Relaxed structures from a DFT study of the reaction O-Mo(NtBu)2(NMe2)* + O → O-Mo(NtBu)2(NMeCH2)* + OH (hydrogen abstraction by a radical; following O-H* + Mo(NtBu)2(NMe2)2 → O-Mo(NtBu)2(NMe2)* + HNMe2; the grafted Mo is bonded to one O of the surface) on α-cristobalite SiO2(101) with 4.9 single silanols per nm²

They can include metastable forms and reference structures, such as a clean host or a free molecule. Learned potentials proposed many of the starting structures, and made any amorphous part.

A slab (C10H38MoN3O64Si32, net moment 1 μB), relaxed in r2SCAN+rVV10 with the first 40 atoms held:
148
Lattice="12.8567 0 0 -2.0524 12.6918 0 0 0 27.5" pbc="T T F"
H 7.08 2.814 6
H 3.353 5.987 6
H -0.375 9.16 6
H 8.755 12.333 6
H 1.73 0.184 6.474
H 10.859 3.357 6.474
H 7.132 6.53 6.474
H 3.405 9.703 6.474
O 5.86 1.102 7.332
O 2.133 4.275 7.332
O 11.262 7.448 7.332
O 7.535 10.621 7.332
Si 6.589 2.542 7.355
Si 2.862 5.715 7.355
Si -0.866 8.888 7.355
Si 8.264 12.061 7.355
Si 2.254 0.295 7.843
O 9.267 0.518 7.773
Si 11.383 3.467 7.843
O 5.539 3.691 7.773
Si 7.656 6.64 7.843
O 1.812 6.864 7.773
Si 3.929 9.813 7.843
O 10.941 10.037 7.773
O 0 2.816 7.898
O 9.129 5.989 7.898
O 5.402 9.162 7.898
O 1.675 12.335 7.898
Si 5.232 0.017 8.345
O 2.383 1.84 8.29
Si 1.505 3.19 8.345
O 11.512 5.013 8.29
Si 10.634 6.363 8.345
O 7.785 8.186 8.29
Si 6.907 9.536 8.345
O 4.058 11.358 8.29
O 7.806 2.577 8.414
O 4.078 5.75 8.414
O 0.351 8.923 8.414
O 9.481 12.096 8.414
Si 9.107 1.719 8.855
O 10.407 2.677 8.864
Si 5.378 4.892 8.85
O 6.679 5.849 8.863
Si 1.651 8.064 8.852
O 2.953 9.02 8.863
Si 10.78 11.238 8.853
O -0.776 12.195 8.863
O 5.231 0.675 9.816
O 1.519 3.837 9.82
O 10.655 7.002 9.825
O 6.913 10.186 9.824
O 5.194 4.308 10.346
O 1.466 7.467 10.342
O 8.939 1.15 10.361
O 10.584 10.664 10.351
O 0.062 2.178 11.246
O 9.181 5.355 11.245
O 5.449 8.541 11.242
O 1.724 11.724 11.238
Si 4.552 0.45 11.262
Si 0.844 3.599 11.26
Si 9.975 6.767 11.262
Si 6.245 9.952 11.269
O 3.553 1.671 11.604
O -0.179 4.809 11.585
O 8.961 7.982 11.586
O 5.232 11.157 11.63
Si 9.399 1.37 11.901
Si 5.655 4.539 11.88
Si 1.928 7.709 11.876
Si 11.078 10.869 11.883
O -0.312 10.255 12.115
O 10.868 0.772 12.191
O 7.123 3.929 12.157
O 5.786 6.112 12.221
O 3.397 7.094 12.153
O 2.054 9.275 12.21
O 9.501 2.938 12.272
O -1.674 12.437 12.26
O 5.747 0.497 12.357
Si 12.426 1.134 12.391
O 1.993 3.632 12.393
Si 8.668 4.314 12.384
O 11.127 6.787 12.398
Si 4.944 7.48 12.364
O 7.414 9.965 12.391
Si 1.238 10.665 12.384
Si -0.397 5.93 12.735
Si 8.739 9.102 12.735
Si 4.988 12.316 12.734
O 8.339 0.583 12.841
Si 3.321 2.779 12.772
O 4.594 3.785 12.837
O 0.869 6.931 12.826
O 10.013 10.091 12.834
O 8.903 5.003 13.847
O 5.203 8.134 13.838
O 1.529 11.307 13.807
O -0.159 1.806 13.854
H 0.774 1.867 14.115
H 6.127 8.109 14.128
O 2.963 2.107 14.19
H 9.816 4.967 14.169
O -0.738 5.204 14.157
O 8.387 8.366 14.15
O 4.617 11.631 14.182
H -0.339 4.341 14.316
H 8.745 7.481 14.281
H 5.013 10.775 14.386
H 6.134 2.773 14.633
H 3.645 1.583 14.72
H -0.341 12.605 14.946
H 7.326 1.601 15.219
C 6.607 2.364 15.526
Mo 2.427 11.698 15.531
N 4.789 0.772 15.731
H 3.69 8.065 15.947
H 5.712 9.531 15.9
C -0.443 12.12 15.907
H 7.151 3.169 16.026
H 4.141 3.379 16.115
N 0.588 11.502 16.42
H -1.393 12.143 16.431
C 5.557 1.762 16.469
N 3.327 10.644 16.59
C 5.568 9.809 16.945
C 4.605 2.864 16.957
C 3.589 8.266 17.014
H 5.92 10.83 17.094
H 6.914 0.32 17.341
H 2.539 8.16 17.293
C 4.09 9.677 17.337
H 3.814 2.432 17.575
H 5.152 3.597 17.553
H 4.167 7.52 17.565
H 6.177 9.135 17.55
H 0.705 9.766 17.582
C 6.252 1.122 17.672
C 0.406 10.808 17.69
H -0.639 10.854 18.004
H 6.84 1.866 18.213
H 5.513 0.694 18.353
H 1.038 11.266 18.45
C 3.936 9.972 18.834
H 2.894 9.871 19.14
H 4.27 10.985 19.061
H 4.532 9.266 19.416

A slab (C10H38MoN3O64Si32, net moment 1 μB), relaxed in r2SCAN+rVV10 with the first 40 atoms held:
148
Lattice="12.8567 0 0 -2.0524 12.6918 0 0 0 27.5" pbc="T T F"
H 7.08 2.814 6
H 3.353 5.987 6
H -0.375 9.16 6
H 8.755 12.333 6
H 1.73 0.184 6.474
H 10.859 3.357 6.474
H 7.132 6.53 6.474
H 3.405 9.703 6.474
O 5.86 1.102 7.332
O 2.133 4.275 7.332
O 11.262 7.448 7.332
O 7.535 10.621 7.332
Si 6.589 2.542 7.355
Si 2.862 5.715 7.355
Si -0.866 8.888 7.355
Si 8.264 12.061 7.355
Si 2.254 0.295 7.843
O 9.267 0.518 7.773
Si 11.383 3.467 7.843
O 5.539 3.691 7.773
Si 7.656 6.64 7.843
O 1.812 6.864 7.773
Si 3.929 9.813 7.843
O 10.941 10.037 7.773
O 0 2.816 7.898
O 9.129 5.989 7.898
O 5.402 9.162 7.898
O 1.675 12.335 7.898
Si 5.232 0.017 8.345
O 2.383 1.84 8.29
Si 1.505 3.19 8.345
O 11.512 5.013 8.29
Si 10.634 6.363 8.345
O 7.785 8.186 8.29
Si 6.907 9.536 8.345
O 4.058 11.358 8.29
O 7.806 2.577 8.414
O 4.078 5.75 8.414
O 0.351 8.923 8.414
O 9.481 12.096 8.414
Si 5.379 4.893 8.848
Si 9.106 1.719 8.857
O 10.407 2.676 8.864
O 6.68 5.85 8.863
Si 1.651 8.064 8.851
O 2.953 9.02 8.863
Si 10.78 11.238 8.853
O -0.776 12.194 8.863
O 5.226 0.674 9.818
O 1.52 3.825 9.827
O 10.654 6.999 9.826
O 6.928 10.189 9.82
O 5.2 4.318 10.345
O 1.464 7.466 10.34
O 8.93 1.151 10.364
O 10.578 10.665 10.351
O 0.049 2.167 11.244
O 9.189 5.341 11.246
O 5.451 8.537 11.216
O 1.718 11.718 11.235
Si 4.552 0.442 11.268
Si 0.84 3.584 11.264
Si 9.977 6.758 11.263
Si 6.25 9.946 11.257
O 3.558 1.662 11.628
O -0.178 4.799 11.587
O 8.957 7.967 11.589
O 5.234 11.15 11.605
Si 9.385 1.359 11.908
Si 5.655 4.553 11.88
Si 1.927 7.706 11.874
Si 11.07 10.862 11.883
O 3.4 7.097 12.145
O -0.319 10.248 12.108
O 10.855 0.76 12.19
O 7.118 3.937 12.165
O 5.792 6.125 12.231
O 2.05 9.271 12.212
O 9.486 2.925 12.29
O -1.684 12.429 12.269
O 5.747 0.474 12.362
Si 12.411 1.125 12.391
O 1.976 3.601 12.41
Si 8.666 4.31 12.391
O 11.132 6.781 12.397
Si 4.945 7.491 12.351
O 7.41 9.954 12.387
Si 1.23 10.66 12.38
Si -0.395 5.922 12.735
Si 8.734 9.091 12.736
Si 4.986 12.286 12.731
O 8.326 0.567 12.848
Si 3.326 2.78 12.786
O 4.575 3.813 12.82
O 0.873 6.921 12.824
O 10.008 10.08 12.832
O 8.905 5.008 13.85
O 5.197 8.181 13.814
O 1.514 11.303 13.804
O -0.183 1.802 13.854
H 0.746 1.869 14.123
H 6.116 8.145 14.12
O 3.011 2.132 14.226
H 9.817 4.973 14.17
O -0.737 5.199 14.158
O 8.379 8.359 14.152
O 4.631 11.547 14.158
H -0.342 4.335 14.317
H 8.723 7.467 14.278
H 4.931 10.633 14.256
H 3.702 1.603 14.733
H 6.956 2.147 14.776
H -0.323 12.62 14.885
H 5.578 3.241 14.954
C 6.33 2.673 15.5
Mo 2.425 11.679 15.524
N 4.873 0.738 15.701
H 3.664 8.046 15.859
C -0.44 12.184 15.867
H 6.96 3.376 16.049
H 5.693 9.544 16
N 0.571 11.562 16.409
H -1.389 12.26 16.388
C 5.674 1.68 16.467
H 7.424 0.414 16.579
N 3.277 10.601 16.598
H 3.954 2.943 16.869
C 3.491 8.203 16.923
H 2.423 8.102 17.123
C 5.485 9.731 17.053
C 6.762 0.954 17.26
C 3.984 9.591 17.343
H 5.833 10.732 17.307
C 4.738 2.428 17.426
H 4.02 7.425 17.48
H 6.046 9.001 17.64
H 0.608 9.866 17.634
C 0.366 10.927 17.706
H 7.356 1.67 17.833
H 6.316 0.233 17.947
H 5.297 3.167 18.006
H -0.67 11.042 18.029
H 4.268 1.725 18.117
H 1.032 11.376 18.442
C 3.737 9.813 18.841
H 2.68 9.691 19.079
H 4.05 10.815 19.137
H 4.304 9.083 19.423

A slab (C10H38MoN3O64Si32, net moment 1 μB), relaxed in r2SCAN+rVV10 with the first 40 atoms held:
148
Lattice="12.8567 0 0 -2.0524 12.6918 0 0 0 27.5" pbc="T T F"
H 7.08 2.814 6
H 3.353 5.987 6
H -0.375 9.16 6
H 8.755 12.333 6
H 1.73 0.184 6.474
H 10.859 3.357 6.474
H 7.132 6.53 6.474
H 3.405 9.703 6.474
O 5.86 1.102 7.332
O 2.133 4.275 7.332
O 11.262 7.448 7.332
O 7.535 10.621 7.332
Si 6.589 2.542 7.355
Si 2.862 5.715 7.355
Si -0.866 8.888 7.355
Si 8.264 12.061 7.355
Si 2.254 0.295 7.843
O 9.267 0.518 7.773
Si 11.383 3.467 7.843
O 5.539 3.691 7.773
Si 7.656 6.64 7.843
O 1.812 6.864 7.773
Si 3.929 9.813 7.843
O 10.941 10.037 7.773
O 0 2.816 7.898
O 9.129 5.989 7.898
O 5.402 9.162 7.898
O 1.675 12.335 7.898
Si 5.232 0.017 8.345
O 2.383 1.84 8.29
Si 1.505 3.19 8.345
O 11.512 5.013 8.29
Si 10.634 6.363 8.345
O 7.785 8.186 8.29
Si 6.907 9.536 8.345
O 4.058 11.358 8.29
O 7.806 2.577 8.414
O 4.078 5.75 8.414
O 0.351 8.923 8.414
O 9.481 12.096 8.414
Si 10.775 11.237 8.845
Si 9.109 1.721 8.852
O 10.408 2.68 8.862
Si 5.378 4.891 8.853
O 6.68 5.847 8.864
Si 1.65 8.065 8.853
O 2.954 9.019 8.864
O -0.776 12.188 8.867
O 5.241 0.651 9.836
O 1.524 3.839 9.817
O 10.672 7.005 9.823
O 6.926 10.169 9.829
O 5.194 4.307 10.349
O 10.517 10.65 10.326
O 8.959 1.151 10.357
O 1.459 7.489 10.352
O 0.126 2.134 11.244
O 9.214 5.327 11.215
O 1.757 11.662 11.224
Si 4.6 0.383 11.297
Si 0.877 3.57 11.262
Si 10 6.742 11.257
O 5.49 8.51 11.267
Si 6.277 9.926 11.283
O -0.164 4.755 11.613
O 8.975 7.939 11.599
O 5.272 11.134 11.635
O 3.595 1.589 11.692
Si 11.066 10.821 11.834
Si 9.437 1.367 11.891
Si 5.679 4.518 11.88
Si 1.938 7.691 11.887
O -0.329 10.159 11.953
O 7.154 3.908 12.123
O 3.409 7.07 12.121
O 10.907 0.758 12.17
O 5.798 6.085 12.247
O -1.645 12.378 12.236
O 9.549 2.934 12.271
O 2.049 9.249 12.288
Si 1.181 10.618 12.33
O 5.768 0.365 12.417
Si 12.471 1.086 12.377
O 2.048 3.614 12.368
Si 8.696 4.298 12.362
O 11.152 6.752 12.395
Si 4.952 7.454 12.378
O 7.455 9.932 12.394
Si -0.379 5.893 12.745
Si 8.765 9.06 12.749
O 8.374 0.602 12.83
Si 3.356 2.756 12.795
O 4.641 3.742 12.845
O 0.89 6.889 12.831
O 10.047 10.049 12.836
Si 5.077 12.262 12.785
O -0.097 1.733 13.85
O 8.908 5.011 13.819
O 1.25 11.312 13.76
O 5.121 8.095 13.863
H 0.844 1.791 14.086
O 2.942 2.175 14.246
H 9.814 4.974 14.157
O -0.72 5.188 14.178
H 8.681 7.397 14.238
H 6.022 8.27 14.162
O 8.468 8.336 14.178
H -0.32 4.328 14.343
O 5.015 11.615 14.269
H 4.346 10.949 14.463
H 3.553 1.619 14.812
H -0.961 10.248 14.947
H 6.822 1.461 15.044
H 5.673 2.812 15.072
H 2.889 8.122 15.113
C -1.307 11.073 15.559
Mo 1.604 11.731 15.632
C 6.281 2.151 15.691
H 10.498 11.126 15.831
H 1.303 7.99 15.897
N 4.405 0.623 15.968
N -0.465 11.973 15.952
C 2.381 7.998 16.069
H 7.012 2.764 16.225
H 4.802 9.281 16.301
H 1.542 1.324 16.399
N 2.365 10.386 16.434
H 2.673 7.031 16.487
H -0.002 0.473 16.667
C 5.416 1.377 16.692
C 1.084 0.401 16.751
H 4.762 12.434 16.88
H 4.022 3.014 17.001
C 2.766 9.131 17.025
C 4.28 9.15 17.25
C 6.289 0.444 17.529
C 4.663 2.362 17.597
H 4.606 8.206 17.692
H 1.367 0.26 17.794
H 4.557 9.967 17.917
H 7.026 1.023 18.09
H 5.374 2.983 18.146
H 0.953 8.983 18.204
H 3.625 12.567 18.232
H 4.044 1.821 18.315
C 2.033 8.98 18.362
H 2.313 8.039 18.839
H 2.289 9.803 19.032

A slab (C10H38MoN3O64Si32, net moment 1 μB), relaxed in r2SCAN+rVV10 with the first 40 atoms held:
148
Lattice="12.8567 0 0 -2.0524 12.6918 0 0 0 25" pbc="T T F"
H 7.08 2.814 6
H 3.353 5.987 6
H -0.375 9.16 6
H 8.755 12.333 6
H 1.73 0.184 6.474
H 10.859 3.357 6.474
H 7.132 6.53 6.474
H 3.405 9.703 6.474
O 5.86 1.102 7.332
O 2.133 4.275 7.332
O 11.262 7.448 7.332
O 7.535 10.621 7.332
Si 6.589 2.542 7.355
Si 2.862 5.715 7.355
Si -0.866 8.888 7.355
Si 8.264 12.061 7.355
Si 2.254 0.295 7.843
O 9.267 0.518 7.774
Si 11.383 3.467 7.843
O 5.539 3.691 7.774
Si 7.656 6.64 7.843
O 1.812 6.864 7.774
Si 3.929 9.813 7.843
O 10.941 10.037 7.774
O 0 2.816 7.898
O 9.129 5.989 7.898
O 5.402 9.162 7.898
O 1.675 12.335 7.898
Si 5.232 0.017 8.345
O 2.383 1.84 8.29
Si 1.505 3.19 8.345
O 11.512 5.013 8.29
Si 10.634 6.363 8.345
O 7.785 8.186 8.29
Si 6.907 9.536 8.345
O 4.058 11.358 8.29
O 7.806 2.577 8.414
O 4.078 5.75 8.414
O 0.351 8.923 8.414
O 9.481 12.096 8.414
Si 9.107 1.719 8.855
O 10.407 2.677 8.864
Si 5.378 4.892 8.851
O 6.68 5.849 8.863
Si 1.651 8.064 8.852
O 2.953 9.02 8.863
Si 10.78 11.238 8.854
O -0.776 12.195 8.863
O 5.23 0.675 9.816
O 1.518 3.837 9.82
O 10.657 7.003 9.824
O 6.914 10.185 9.824
O 5.193 4.312 10.347
O 1.466 7.468 10.342
O 8.939 1.15 10.362
O 10.584 10.665 10.352
O 0.064 2.178 11.246
O 9.182 5.354 11.242
O 5.449 8.54 11.241
O 1.724 11.724 11.243
Si 4.553 0.451 11.263
Si 0.844 3.6 11.259
Si 9.975 6.767 11.26
Si 6.245 9.95 11.268
O 3.555 1.672 11.604
O -0.18 4.809 11.584
O 8.961 7.982 11.581
O 5.232 11.155 11.628
Si 9.399 1.37 11.901
Si 5.654 4.542 11.882
Si 1.927 7.71 11.877
Si 11.077 10.868 11.884
O -0.313 10.255 12.117
O 10.869 0.774 12.191
O 7.123 3.933 12.156
O 5.785 6.114 12.228
O 3.396 7.094 12.154
O 2.053 9.275 12.212
O 9.499 2.937 12.275
O -1.675 12.436 12.262
O 5.749 0.498 12.356
Si 12.427 1.135 12.392
O 1.994 3.635 12.391
Si 8.669 4.316 12.384
O 11.126 6.787 12.398
Si 4.942 7.481 12.366
O 7.413 9.962 12.392
Si 1.238 10.665 12.389
Si -0.399 5.929 12.735
Si 8.739 9.099 12.734
Si 4.989 12.314 12.732
O 8.34 0.579 12.84
Si 3.321 2.78 12.772
O 4.595 3.785 12.839
O 0.867 6.93 12.826
O 10.012 10.09 12.833
O 8.905 5.008 13.845
O 5.198 8.143 13.838
O 1.527 11.304 13.813
O -0.158 1.808 13.855
H 0.775 1.868 14.116
H 6.12 8.114 14.132
O 8.391 8.358 14.147
O 2.961 2.107 14.189
H 9.817 4.972 14.167
O -0.741 5.203 14.156
O 4.617 11.623 14.178
H -0.342 4.34 14.315
H 8.741 7.468 14.269
H 4.993 10.755 14.366
H 6.179 2.721 14.57
H 3.645 1.588 14.719
H -0.344 12.592 14.93
H 7.362 1.567 15.206
C 6.645 2.342 15.48
Mo 2.431 11.71 15.531
N 4.803 0.784 15.718
H 5.728 9.566 15.923
C -0.441 12.131 15.903
H 7.188 3.164 15.954
H 3.715 8.076 15.972
H 4.197 3.412 16.054
C 5.586 1.778 16.437
N 0.592 11.529 16.428
H -1.39 12.163 16.429
N 3.328 10.658 16.594
C 4.654 2.905 16.904
C 3.608 8.285 17.037
C 5.574 9.846 16.966
H 5.914 10.871 17.113
H 6.92 0.331 17.334
H 2.558 8.173 17.313
C 4.095 9.703 17.352
H 3.858 2.501 17.534
H 5.218 3.641 17.483
H 4.19 7.548 17.597
H 6.186 9.18 17.578
H 0.71 9.819 17.628
C 6.272 1.15 17.65
C 0.416 10.864 17.714
H -0.625 10.923 18.035
H 6.876 1.895 18.175
H 5.529 0.749 18.344
H 1.057 11.336 18.459
C 3.931 10.008 18.846
H 2.888 9.9 19.147
H 4.253 11.027 19.065
H 4.531 9.314 19.437

A slab (C10H38MoN3O64Si32, net moment 1 μB), relaxed in r2SCAN+rVV10 with the first 40 atoms held:
148
Lattice="12.8567 0 0 -2.0524 12.6918 0 0 0 25" pbc="T T F"
H 7.08 2.814 6
H 3.353 5.987 6
H -0.375 9.16 6
H 8.755 12.333 6
H 1.73 0.184 6.474
H 10.859 3.357 6.474
H 7.132 6.53 6.474
H 3.405 9.703 6.474
O 5.86 1.102 7.332
O 2.133 4.275 7.332
O 11.262 7.448 7.332
O 7.535 10.621 7.332
Si 6.589 2.542 7.355
Si 2.862 5.715 7.355
Si -0.866 8.888 7.355
Si 8.264 12.061 7.355
Si 2.254 0.295 7.843
O 9.267 0.518 7.774
Si 11.383 3.467 7.843
O 5.539 3.691 7.774
Si 7.656 6.64 7.843
O 1.812 6.864 7.774
Si 3.929 9.813 7.843
O 10.941 10.037 7.774
O 0 2.816 7.898
O 9.129 5.989 7.898
O 5.402 9.162 7.898
O 1.675 12.335 7.898
Si 5.232 0.017 8.345
O 2.383 1.84 8.29
Si 1.505 3.19 8.345
O 11.512 5.013 8.29
Si 10.634 6.363 8.345
O 7.785 8.186 8.29
Si 6.907 9.536 8.345
O 4.058 11.358 8.29
O 7.806 2.577 8.414
O 4.078 5.75 8.414
O 0.351 8.923 8.414
O 9.481 12.096 8.414
Si 5.379 4.893 8.848
Si 9.106 1.719 8.857
O 10.407 2.676 8.864
O 6.68 5.85 8.863
Si 1.651 8.064 8.851
O 2.953 9.02 8.863
Si 10.78 11.238 8.853
O -0.776 12.194 8.864
O 5.226 0.674 9.818
O 1.52 3.825 9.827
O 10.654 6.999 9.826
O 6.928 10.189 9.82
O 5.2 4.318 10.345
O 1.464 7.466 10.34
O 8.93 1.151 10.364
O 10.578 10.665 10.351
O 0.049 2.167 11.244
O 9.189 5.341 11.246
O 5.451 8.537 11.216
O 1.718 11.718 11.235
Si 4.552 0.442 11.267
Si 0.84 3.584 11.264
Si 9.977 6.758 11.263
Si 6.25 9.946 11.257
O 3.558 1.662 11.628
O -0.179 4.799 11.587
O 8.957 7.967 11.589
O 5.234 11.15 11.605
Si 9.385 1.359 11.908
Si 5.655 4.553 11.88
Si 1.927 7.706 11.874
Si 11.07 10.862 11.883
O 3.4 7.097 12.145
O -0.319 10.248 12.108
O 10.855 0.76 12.19
O 7.118 3.937 12.165
O 5.792 6.125 12.231
O 2.05 9.271 12.212
O 9.486 2.925 12.29
O -1.684 12.429 12.269
O 5.747 0.474 12.362
Si 12.411 1.125 12.391
O 1.976 3.601 12.41
Si 8.666 4.31 12.391
O 11.132 6.781 12.397
Si 4.945 7.491 12.351
O 7.41 9.954 12.387
Si 1.23 10.66 12.38
Si -0.395 5.922 12.735
Si 8.734 9.091 12.736
Si 4.986 12.286 12.731
O 8.326 0.567 12.848
Si 3.326 2.78 12.786
O 4.575 3.813 12.82
O 0.873 6.921 12.824
O 10.008 10.08 12.832
O 8.904 5.008 13.85
O 5.197 8.181 13.813
O 1.514 11.303 13.804
O -0.183 1.802 13.855
H 0.746 1.868 14.123
H 6.116 8.145 14.12
O 3.011 2.132 14.226
H 9.817 4.973 14.17
O -0.737 5.199 14.158
O 8.379 8.358 14.152
O 4.631 11.547 14.158
H -0.342 4.335 14.317
H 8.723 7.466 14.278
H 4.931 10.634 14.256
H 3.702 1.603 14.733
H 6.954 2.149 14.776
H -0.322 12.619 14.886
H 5.575 3.242 14.955
C 6.328 2.674 15.5
Mo 2.426 11.679 15.524
N 4.874 0.738 15.701
H 3.666 8.046 15.859
C -0.439 12.182 15.868
H 6.959 3.378 16.049
H 5.695 9.545 15.999
N 0.572 11.561 16.409
H -1.389 12.258 16.389
C 5.674 1.68 16.467
H 7.424 0.415 16.578
N 3.278 10.601 16.598
H 3.952 2.942 16.869
C 3.493 8.203 16.924
H 2.425 8.102 17.123
C 5.486 9.731 17.053
C 6.762 0.955 17.259
C 3.986 9.592 17.343
H 5.835 10.733 17.306
C 4.737 2.427 17.426
H 4.022 7.426 17.481
H 6.048 9.001 17.639
H 0.611 9.865 17.634
C 0.368 10.925 17.706
H 7.356 1.671 17.832
H 6.317 0.233 17.946
H 5.295 3.166 18.006
H -0.669 11.039 18.029
H 4.267 1.724 18.117
H 1.034 11.376 18.442
C 3.739 9.813 18.841
H 2.682 9.692 19.08
H 4.052 10.815 19.137
H 4.306 9.084 19.423

A slab (C10H38MoN3O64Si32, net moment 1 μB), relaxed in r2SCAN+rVV10 with the first 40 atoms held:
148
Lattice="12.8567 0 0 -2.0524 12.6918 0 0 0 25" pbc="T T F"
H 7.08 2.814 6
H 3.353 5.987 6
H -0.375 9.16 6
H 8.755 12.333 6
H 1.73 0.184 6.474
H 10.859 3.357 6.474
H 7.132 6.53 6.474
H 3.405 9.703 6.474
O 5.86 1.102 7.332
O 2.133 4.275 7.332
O 11.262 7.448 7.332
O 7.535 10.621 7.332
Si 6.589 2.542 7.355
Si 2.862 5.715 7.355
Si -0.866 8.888 7.355
Si 8.264 12.061 7.355
Si 2.254 0.295 7.843
O 9.267 0.518 7.774
Si 11.383 3.467 7.843
O 5.539 3.691 7.774
Si 7.656 6.64 7.843
O 1.812 6.864 7.774
Si 3.929 9.813 7.843
O 10.941 10.037 7.774
O 0 2.816 7.898
O 9.129 5.989 7.898
O 5.402 9.162 7.898
O 1.675 12.335 7.898
Si 5.232 0.017 8.345
O 2.383 1.84 8.29
Si 1.505 3.19 8.345
O 11.512 5.013 8.29
Si 10.634 6.363 8.345
O 7.785 8.186 8.29
Si 6.907 9.536 8.345
O 4.058 11.358 8.29
O 7.806 2.577 8.414
O 4.078 5.75 8.414
O 0.351 8.923 8.414
O 9.481 12.096 8.414
Si 10.775 11.237 8.845
Si 9.109 1.72 8.852
O 10.408 2.68 8.862
Si 5.378 4.891 8.853
O 6.68 5.847 8.864
Si 1.65 8.065 8.853
O 2.954 9.019 8.864
O -0.776 12.188 8.866
O 5.24 0.652 9.835
O 1.524 3.838 9.817
O 10.672 7.005 9.823
O 6.927 10.168 9.829
O 5.194 4.309 10.35
O 10.518 10.65 10.326
O 8.958 1.151 10.358
O 1.458 7.49 10.352
O 0.126 2.133 11.245
O 9.216 5.325 11.215
O 1.757 11.661 11.222
Si 4.599 0.382 11.296
Si 0.878 3.568 11.263
Si 10 6.741 11.258
O 5.491 8.507 11.264
Si 6.277 9.924 11.282
O -0.164 4.754 11.613
O 8.974 7.937 11.6
O 5.27 11.131 11.631
O 3.595 1.588 11.693
Si 11.065 10.82 11.835
Si 9.436 1.365 11.892
Si 5.679 4.519 11.881
Si 1.937 7.691 11.887
O -0.33 10.159 11.955
O 7.154 3.909 12.124
O 3.408 7.071 12.12
O 10.906 0.757 12.169
O -1.646 12.378 12.238
O 9.547 2.932 12.273
O 5.796 6.085 12.252
O 2.048 9.249 12.289
Si 1.181 10.619 12.331
O 5.769 0.364 12.415
Si 12.47 1.085 12.378
O 2.048 3.612 12.369
Si 8.696 4.298 12.362
O 11.152 6.751 12.395
Si 4.951 7.455 12.377
O 7.453 9.93 12.394
Si -0.379 5.892 12.746
Si 8.764 9.058 12.749
O 8.373 0.598 12.83
Si 3.356 2.755 12.796
O 4.642 3.74 12.846
O 0.889 6.889 12.831
O 10.045 10.047 12.835
Si 5.077 12.259 12.783
O 8.909 5.01 13.819
O 1.254 11.316 13.759
O -0.1 1.733 13.851
O 5.118 8.102 13.861
H 0.841 1.787 14.091
O 2.944 2.175 14.247
H 9.815 4.975 14.157
O -0.719 5.187 14.178
H 8.682 7.397 14.24
H 6.019 8.268 14.162
O 8.465 8.335 14.178
H -0.321 4.325 14.342
O 5.011 11.606 14.264
H 4.375 10.905 14.437
H 3.557 1.62 14.813
H -0.975 10.27 14.953
H 6.841 1.429 15.051
H 5.703 2.789 15.06
H 2.861 8.125 15.11
C -1.312 11.093 15.571
Mo 1.598 11.734 15.632
C 6.303 2.129 15.689
H 1.27 7.995 15.886
H 10.496 11.151 15.853
N 4.41 0.62 15.967
N -0.461 11.99 15.96
C 2.347 7.997 16.063
H 7.035 2.739 16.222
H 4.773 9.261 16.314
H 1.556 1.341 16.413
N 2.34 10.382 16.44
H 2.633 7.027 16.477
H 0.014 0.491 16.696
C 5.425 1.37 16.691
C 1.1 0.417 16.767
H 4.75 12.412 16.896
H 4.048 3.026 16.98
C 2.731 9.124 17.028
C 4.245 9.134 17.261
C 6.285 0.434 17.538
C 4.679 2.37 17.584
H 4.563 8.189 17.705
H 1.395 0.272 17.807
H 4.523 9.95 17.929
H 7.027 1.008 18.097
H 5.394 2.987 18.132
H 0.912 8.978 18.197
H 3.612 12.57 18.243
H 4.049 1.843 18.303
C 1.991 8.968 18.36
H 2.263 8.022 18.832
H 2.249 9.784 19.037
